Relaxed structures: P3121 GaPO4(10-12) on R-3m BaGeF6(01-12)

1 cell of GaPO4(10-12) on 2 of BaGeF6(01-12), with [1-210] along [01-1-1]; the film is strained by +4.9% and −0.6% in the plane and −0.7% along its normal. The learned potential PET-MAD placed the film on the substrate, for up to three pairs of terminations. DFT then relaxed up to 6 Å on each side of the interface, with the rest of the substrate held and the rest of the film rigid, and the same atoms of each slab alone.

The interface (12 Ba, 72 F, 18 Ga, 12 Ge, 72 O and 18 P atoms), relaxed in r2SCAN+rVV10:
204
Lattice="4.8121 0 0 0 14.5416 0 0 0 53.76" pbc="T T F"
F 2.987 7.266 7.342
F 2.987 14.536 7.342
F 0.084 1.364 8.387
F 0.079 5.893 8.389
F 0.084 8.635 8.387
F 0.079 13.164 8.389
Ge 3.819 7.266 8.867
Ge 3.819 14.537 8.867
Ba 1.457 3.631 9.106
Ba 1.457 10.902 9.106
F 2.65 1.253 9.574
F 2.65 6.013 9.582
F 2.65 8.524 9.574
F 2.65 13.284 9.582
F 3.799 3.633 10.416
F 3.799 10.904 10.416
F 4.565 7.268 10.539
F 4.565 14.539 10.539
F 0.846 2.394 11.504
F 0.845 4.873 11.501
F 0.846 9.665 11.504
F 0.845 12.144 11.501
Ba 2.1 0 12.006
Ba 2.1 7.271 12.006
Ge 4.5 3.634 12.102
Ge 4.5 10.905 12.102
F 3.338 2.392 12.656
F 3.338 4.878 12.653
F 3.338 9.662 12.656
F 3.338 12.149 12.653
F 4.441 0 13.521
F 4.441 7.271 13.521
F 0.419 3.635 13.74
F 0.419 10.906 13.74
F 1.523 1.254 14.582
F 1.523 6.017 14.582
F 1.523 8.525 14.582
F 1.523 13.288 14.582
Ge 0.364 0 15.17
Ba 2.77 3.635 15.17
Ge 0.364 7.271 15.17
Ba 2.77 10.906 15.17
F 4.017 1.254 15.757
F 4.017 6.017 15.757
F 4.017 8.525 15.757
F 4.017 13.288 15.757
F 0.309 3.635 16.599
F 0.309 10.906 16.599
F 1.099 0 16.819
F 1.099 7.271 16.819
F 2.204 2.381 17.661
F 2.204 4.889 17.661
F 2.204 9.652 17.661
F 2.204 12.16 17.661
Ba 3.451 0 18.248
Ge 1.045 3.635 18.248
Ba 3.451 7.271 18.248
Ge 1.045 10.906 18.248
F 4.698 2.381 18.835
F 4.698 4.889 18.835
F 4.698 9.652 18.835
F 4.698 12.16 18.835
F 0.99 0 19.678
F 0.99 7.271 19.678
F 1.78 3.635 19.897
F 1.78 10.906 19.897
F 2.884 1.294 20.622
F 3.02 13.325 20.565
F 2.819 8.565 20.75
F 2.834 6.059 20.863
Ge 1.648 7.325 21.338
Ba 4.094 10.973 21.33
Ge 1.835 14.517 21.274
Ba 4.069 3.57 21.431
F 0.471 8.611 21.83
F 0.49 6.071 21.937
F 0.94 13.087 21.92
F 0.665 1.076 22.011
F 1.547 3.463 22.814
F 2.861 14.527 22.75
F 2.276 7.449 23.003
F 3.284 10.018 23.666
F 3.037 5.106 23.973
F 3.548 2.724 24.148
F 4.626 12.072 24.11
Ba 4.491 7.257 24.356
Ge 2.098 3.676 24.523
F 0.693 9.76 24.743
Ba 1.473 14.041 24.821
F 0.73 4.728 24.91
F 1.337 2.231 25.194
Ge 4.045 10.72 25.18
F 2.581 11.68 25.511
F 1.981 7.27 25.734
O 4.021 0.046 25.943
F 3.536 9.262 26.094
F 2.67 4.101 26.359
O 0.035 11.469 26.686
P 3.647 0.467 27.33
Ga 1.537 7.903 27.35
O 4.668 7.098 27.407
O 2.109 0.22 27.478
O 3.994 1.947 27.599
O 1.499 9.65 27.715
Ga 3.171 3.472 28.031
P 0.589 10.847 27.977
O 2.444 6.838 28.519
O 4.316 14.183 28.458
O 4.103 4.934 28.575
P 3.928 6.463 28.597
O 1.45 11.931 28.659
Ga 1.24 13.744 28.738
O 4.268 10.378 28.9
O 1.834 3.022 29.181
O 4.481 7.019 29.911
O 2.013 14.303 30.278
P 1.337 3.401 30.582
Ga 3.747 10.71 30.603
O 4.668 2.979 30.663
O 3.848 12.543 30.74
O 1.557 4.905 30.782
O 2.089 9.982 30.816
Ga 0.58 6.338 31.334
P 2.922 13.629 31.312
O 2.057 2.629 31.701
O 3.8 0.197 31.918
O 1.493 7.794 31.919
O 4.687 9.766 31.887
Ga 3.749 2.033 31.958
P 1.345 9.326 31.99
O 2.029 12.936 32.339
O 4.325 5.586 32.607
O 1.916 9.809 33.324
O 4.433 2.463 33.59
P 3.748 6.07 33.939
O 1.399 0.661 34.013
O 2.282 5.617 33.987
O 3.905 7.601 33.999
Ga 1.343 13.367 33.971
O 4.473 12.683 34.135
P 0.509 1.76 34.62
Ga 2.94 9.026 34.62
O 4.471 5.379 35.108
O 1.394 2.86 35.231
O 3.899 10.457 35.233
Ga 1.343 4.696 35.272
P 3.752 11.989 35.304
O 2.288 12.447 35.252
O 4.435 1.058 35.653
O 1.919 8.249 35.921
O 4.322 12.472 36.638
O 2.027 5.126 36.904
Ga 3.749 1.488 37.285
O 3.805 3.324 37.327
O 4.688 8.28 37.301
P 1.342 8.733 37.253
O 1.499 10.264 37.313
O 2.067 0.804 37.448
P 2.915 4.423 37.934
Ga 0.534 11.689 37.933
O 2.065 8.042 38.422
O 3.8 5.523 38.545
O 1.493 13.12 38.547
P 1.345 0.11 38.617
O 4.694 0.568 38.566
Ga 3.749 7.36 38.585
O 2.029 3.721 38.967
O 4.325 10.912 39.235
O 1.916 0.594 39.952
O 4.433 7.789 40.218
Ga 1.343 4.152 40.599
O 1.399 5.987 40.64
O 2.282 10.944 40.615
P 3.748 11.396 40.567
O 3.905 12.927 40.627
O 4.437 3.41 40.742
Ga 2.884 14.289 41.222
P 0.507 7.101 41.277
O 3.853 1.185 41.823
O 1.435 8.204 41.836
O 4.524 10.786 41.756
P 3.746 2.705 41.913
Ga 1.38 10.018 41.949
O 2.214 3.122 41.967
O 4.471 6.418 42.319
O 1.708 13.55 42.413
O 4.33 3.165 43.239
O 2.311 10.554 43.466
O 4.394 13.451 43.73
P 1.053 13.919 43.765
Ga 1.16 2.707 43.882
O 2.257 5.893 43.863
O 1.161 0.89 44.003
O 3.864 8.557 44.034
Ga 3.882 6.701 44.068
Ga 3.235 12.112 44.314
P 2.896 9.541 44.721
O 1.82 13.163 44.854
O 1.796 3.75 45.119
O 0.106 5.607 45.067
P 1.625 5.365 45.207
O 3.763 10.723 45.331
O 1.783 8.993 45.48
O 2.309 5.85 46.406

The strained slab of P3121 GaPO4(10-12) alone (18 Ga, 72 O and 18 P atoms), relaxed in r2SCAN+rVV10:
108
Lattice="4.8121 0 0 0 14.5416 0 0 0 33.6" pbc="T T F"
O 0.141 0.026 7.05
O 4.111 11.633 7.177
O 1.372 10.039 7.4
O 4.24 2.433 7.659
O 2.572 0.599 7.809
P 4.057 0.859 7.933
O 4.24 7.58 7.856
P 0.426 11.179 7.974
Ga 0.847 8.627 8.376
Ga 1.287 14.089 8.619
O 3.585 5.312 8.681
O 1.307 12.225 8.679
Ga 3.626 3.515 8.903
P 3.466 6.821 8.937
O 1.995 7.281 8.959
O 4.684 10.147 9.234
O 4.619 0.612 9.358
O 1.953 3.057 9.489
O 4.095 7.164 10.304
O 2.048 14.255 10.37
O 4.626 3.137 10.772
P 1.363 3.505 10.819
Ga 3.785 10.697 10.755
O 1.494 5.021 10.918
O 3.849 12.503 10.882
O 2.123 9.917 10.952
P 2.904 13.61 11.414
Ga 0.463 6.427 11.481
O 2.037 2.774 11.983
O 3.799 0.177 12.065
Ga 3.747 2.013 12.105
O 1.491 7.774 12.067
P 1.344 9.306 12.138
O 4.693 9.742 12.063
O 2.027 12.916 12.487
O 4.323 5.566 12.755
O 1.914 9.789 13.472
O 4.431 2.443 13.738
O 2.28 5.597 14.135
P 3.746 6.05 14.087
O 3.903 7.581 14.147
Ga 1.341 13.347 14.119
O 1.397 0.641 14.161
O 4.471 12.663 14.283
P 0.507 1.74 14.768
Ga 2.938 9.006 14.767
O 4.469 5.359 15.256
O 1.393 2.84 15.379
Ga 1.341 4.676 15.419
O 3.897 10.437 15.381
O 2.286 12.427 15.4
P 3.75 11.969 15.451
O 4.433 1.038 15.801
O 1.917 8.229 16.069
O 4.32 12.452 16.786
O 2.025 5.106 17.052
Ga 3.747 1.468 17.433
O 4.686 8.26 17.449
P 1.34 8.713 17.401
O 3.803 3.304 17.474
O 1.497 10.244 17.461
O 2.065 0.784 17.596
P 2.913 4.403 18.082
Ga 0.532 11.669 18.081
O 2.063 8.022 18.57
O 4.692 0.548 18.714
O 3.799 5.503 18.693
Ga 3.747 7.34 18.733
O 1.491 13.1 18.695
P 1.344 0.09 18.765
O 2.027 3.701 19.115
O 4.323 10.892 19.383
O 1.914 0.574 20.1
O 4.431 7.769 20.366
Ga 1.341 4.132 20.746
P 3.746 11.376 20.715
O 1.397 5.967 20.788
O 2.28 10.924 20.763
O 3.903 12.908 20.774
O 4.436 3.39 20.889
P 0.505 7.081 21.425
Ga 2.882 14.269 21.37
O 4.522 10.766 21.904
O 3.851 1.165 21.971
O 1.433 8.184 21.983
P 3.745 2.685 22.061
O 2.212 3.102 22.115
Ga 1.378 9.997 22.097
O 4.47 6.398 22.466
O 1.707 13.53 22.561
O 4.329 3.145 23.387
O 2.309 10.534 23.614
O 4.392 13.431 23.878
P 1.052 13.899 23.913
Ga 1.158 2.687 24.03
O 2.256 5.873 24.011
O 1.159 0.87 24.151
Ga 3.88 6.681 24.216
O 3.862 8.537 24.182
Ga 3.233 12.092 24.462
P 2.894 9.521 24.869
O 1.819 13.143 25.002
O 0.104 5.588 25.215
O 1.794 3.73 25.267
P 1.623 5.345 25.355
O 3.761 10.703 25.478
O 1.781 8.973 25.628
O 2.308 5.83 26.553
